Relaxed structures: R-3c TeO3(10-11) on I4/mmm Ca4Sb2O(001)

2 cells of TeO3(10-11) on 2 of Ca4Sb2O(001), with [1-210] along [010]; the film is strained by +2.4% and −4.2% in the plane and +0.2% along its normal. The learned potential PET-MAD placed the film on the substrate, for up to three pairs of terminations. DFT then relaxed up to 6 Å on each side of the interface, with the rest of the substrate held and the rest of the film rigid, and the same atoms of each slab alone.

The interface (24 Ca, 60 O, 12 Sb and 18 Te atoms), relaxed in r2SCAN+rVV10:
114
Lattice="4.679 0 0 0 9.358 0 0 0 56" pbc="T T F"
Ca 0 0 6.854
Ca 0 4.679 6.854
Sb 2.336 2.341 7.09
Sb 2.336 7.02 7.09
O 0 4.677 9.323
O 0 9.356 9.323
Ca 0.001 2.338 9.38
Ca 2.338 4.676 9.379
Ca 0.001 7.017 9.38
Ca 2.338 9.355 9.379
Sb 2.339 2.339 11.647
Sb 2.339 7.019 11.647
Ca 0 0 12.069
Ca 0 4.679 12.069
Ca 2.339 2.339 14.823
Ca 2.339 7.019 14.823
Sb 0 0 15.245
Sb 0 4.679 15.245
Ca 2.339 0 17.509
Ca 0 2.339 17.509
O 2.339 2.339 17.509
Ca 2.339 4.679 17.509
Ca 0 7.019 17.509
O 2.339 7.019 17.509
Sb 0 0 19.773
Sb 0 4.679 19.773
Ca 2.339 2.339 20.195
Ca 2.339 7.019 20.195
Ca 0 0 22.949
Ca 0 4.679 22.949
Sb 2.339 2.339 23.371
Sb 2.339 7.019 23.371
O 0.013 4.706 25.22
O 4.676 9.314 25.319
Ca 2.333 0.045 25.626
Ca 4.644 2.379 25.601
Ca 2.35 4.711 25.583
Ca 0.029 6.988 25.573
Sb 2.253 2.513 27.72
Sb 2.697 6.833 28.196
Ca 3.331 0.409 29.711
O 2.864 5.541 29.73
Ca 0.398 4.468 29.945
O 0.785 0.091 30.3
O 4.162 2.485 30.486
Te 1.046 1.708 31.283
Te 3.328 6.957 31.712
O 0.173 5.829 31.785
O 2.743 0.46 31.979
O 1.592 3.799 32.195
O 4.411 8.098 32.798
O 0.378 1.353 33.079
O 2.637 6.084 33.227
Te 3.585 0.275 33.631
Te 1.109 4.952 33.555
O 4.239 3.916 33.969
O 2.025 8.562 34.063
O 2.796 1.777 34.53
O 0.421 6.38 34.639
O 1.923 4.233 35.142
O 4.33 8.991 35.271
Te 3.481 3.23 35.599
Te 1.169 7.89 35.617
O 0.342 2.175 36.026
O 2.694 6.826 36.038
O 1.847 0.002 36.629
O 4.187 4.681 36.629
O 2.696 2.558 37.225
O 0.356 7.237 37.225
Te 1.169 1.505 37.639
Te 3.508 6.184 37.639
O 4.322 0.45 38.055
O 1.983 5.129 38.055
O 0.489 3.005 38.652
O 2.829 7.684 38.652
O 1.98 0.881 39.238
O 4.319 5.56 39.238
Te 1.169 4.512 39.655
Te 3.508 9.191 39.655
O 2.691 3.456 40.07
O 0.351 8.135 40.07
O 4.187 1.338 40.66
O 1.847 6.017 40.66
O 0.356 3.893 41.256
O 2.696 8.572 41.256
Te 3.508 2.841 41.67
Te 1.169 7.52 41.67
O 1.983 1.785 42.086
O 4.322 6.464 42.086
O 2.829 4.341 42.683
O 0.489 9.02 42.683
O 4.314 2.193 43.323
O 1.973 6.866 43.318
Te 1.173 1.127 43.679
Te 3.523 5.811 43.695
O 2.721 0.07 44.124
O 0.407 4.76 44.122
O 1.957 2.564 44.714
O 4.251 7.282 44.772
O 0.394 0.481 45.368
O 2.732 5.16 45.36
Te 1.225 4.028 45.689
Te 3.519 8.789 45.727
O 4.317 3.018 46.095
O 1.95 7.71 46.133
O 0.457 5.46 46.813
O 2.785 0.82 46.862
O 1.951 3.381 47.358
O 4.25 8.023 47.433
Te 1.135 6.985 47.675
Te 3.624 2.362 47.758
O 0.143 1.401 48.721
O 3.419 5.188 48.879
O 3.958 4.048 49.104

The strained slab of R-3c TeO3(10-11) alone (54 O and 18 Te atoms), relaxed in r2SCAN+rVV10:
72
Lattice="4.679 0 0 0 9.358 0 0 0 33.6" pbc="T T F"
O 1.034 1.023 7.264
O 2.861 6.587 7.398
O 4.324 3.272 8.406
Te 0.949 2.078 8.699
Te 3.626 6.644 8.983
O 2.635 0.973 9.231
O 0.555 5.726 9.168
O 4.23 8.274 9.607
O 1.967 3.514 9.781
O 0.384 1.271 10.409
O 2.791 5.973 10.501
Te 3.458 0.368 10.787
Te 1.211 4.865 10.84
O 4.326 3.869 11.246
O 2.015 8.52 11.209
O 0.488 6.403 11.774
O 2.773 1.762 11.904
O 4.305 8.916 12.355
O 1.99 4.283 12.47
Te 1.169 7.903 12.821
Te 3.521 3.218 12.868
O 0.372 2.16 13.269
O 2.704 6.845 13.269
O 1.864 0.006 13.865
O 4.204 4.685 13.865
O 2.713 2.562 14.46
O 0.373 7.241 14.46
Te 1.186 1.509 14.874
Te 3.525 6.188 14.874
O 4.339 0.454 15.29
O 2 5.133 15.29
O 0.506 3.009 15.887
O 2.846 7.688 15.887
O 1.997 0.885 16.474
O 4.337 5.564 16.474
Te 1.186 4.516 16.891
Te 3.525 9.195 16.891
O 2.708 3.46 17.305
O 0.368 8.139 17.305
O 4.204 1.342 17.896
O 1.864 6.021 17.896
O 0.373 3.897 18.492
O 2.713 8.576 18.492
Te 3.525 2.845 18.906
Te 1.186 7.524 18.906
O 2 1.789 19.322
O 4.339 6.468 19.322
O 2.846 4.345 19.919
O 0.506 9.024 19.919
O 4.331 2.197 20.559
O 1.99 6.87 20.554
Te 1.19 1.132 20.915
Te 3.54 5.815 20.93
O 2.738 0.074 21.36
O 0.424 4.764 21.358
O 1.974 2.569 21.95
O 4.268 7.287 22.007
O 0.411 0.485 22.604
O 2.749 5.164 22.596
Te 1.242 4.032 22.925
Te 3.536 8.793 22.962
O 4.334 3.022 23.331
O 1.966 7.714 23.368
O 0.474 5.464 24.049
O 2.802 0.824 24.098
O 1.968 3.386 24.593
O 4.267 8.027 24.669
Te 1.152 6.989 24.91
Te 3.641 2.367 24.994
O 0.16 1.405 25.956
O 3.436 5.192 26.114
O 3.975 4.052 26.339
